Relaxed structures: Fm-3m Co2MnSi(110) on Pm-3m NdCd(110)

1 cell of Co2MnSi(110) on 1 of NdCd(110), with [1-10] along [001]; the film is strained by −3.0% and −3.0% in the plane and +3.3% along its normal. The learned potential PET-MAD placed the film on the substrate, for up to three pairs of terminations. DFT then relaxed up to 6 Å on each side of the interface, with the rest of the substrate held and the rest of the film rigid, and the same atoms of each slab alone.

The interface (5 Cd, 12 Co, 6 Mn, 5 Nd and 6 Si atoms), relaxed in r2SCAN+rVV10:
34
Lattice="3.8227 0 0 0 5.4061 0 0 0 38.4" pbc="T T F"
Nd 3.82 5.405 7.264
Cd 1.913 2.705 7.565
Cd 1.917 0.004 9.954
Nd 3.816 2.701 10.269
Nd 0 0 12.98
Cd 1.911 2.703 12.98
Cd 1.912 0.022 15.591
Nd 3.822 2.724 15.687
Nd 0.007 0.024 18.391
Cd 1.912 2.726 18.45
Co 1.895 1.41 20.852
Si 3.807 2.728 20.925
Co 1.895 4.046 20.852
Mn 3.805 0.025 21.04
Si 1.895 0.025 22.898
Mn 1.895 2.729 22.901
Co 3.807 1.376 22.954
Co 3.807 4.081 22.954
Mn 3.806 0.026 24.945
Co 1.895 1.388 24.926
Si 3.806 2.729 24.944
Co 1.895 4.069 24.926
Si 1.895 0.026 26.937
Co 3.807 1.377 26.937
Mn 1.895 2.729 26.937
Co 3.807 4.08 26.937
Mn 3.807 0.026 28.972
Co 1.895 1.377 28.972
Si 3.807 2.729 28.972
Co 1.895 4.08 28.972
Si 1.895 0.026 31.007
Co 3.807 1.377 31.007
Mn 1.895 2.729 31.007
Co 3.807 4.08 31.007

The strained slab of Fm-3m Co2MnSi(110) alone (12 Co, 6 Mn and 6 Si atoms), relaxed in r2SCAN+rVV10:
24
Lattice="3.8227 0 0 0 5.4061 0 0 0 24" pbc="T T F"
Mn 3.815 0.045 6.908
Co 1.904 1.467 7.026
Co 1.904 4.029 7.026
Si 3.815 2.748 7.087
Si 1.904 0.045 8.976
Co 3.815 1.37 9.016
Mn 1.904 2.748 9.03
Co 3.815 4.125 9.016
Mn 3.815 0.045 11.021
Co 1.904 1.404 11.018
Si 3.815 2.748 11.007
Co 1.904 4.091 11.018
Si 1.904 0.045 13.018
Co 3.815 1.396 13.018
Mn 1.904 2.748 13.018
Co 3.815 4.099 13.018
Mn 3.815 0.045 15.053
Co 1.904 1.396 15.053
Si 3.815 2.748 15.053
Co 1.904 4.099 15.053
Si 1.904 0.045 17.088
Co 3.815 1.396 17.088
Mn 1.904 2.748 17.088
Co 3.815 4.099 17.088
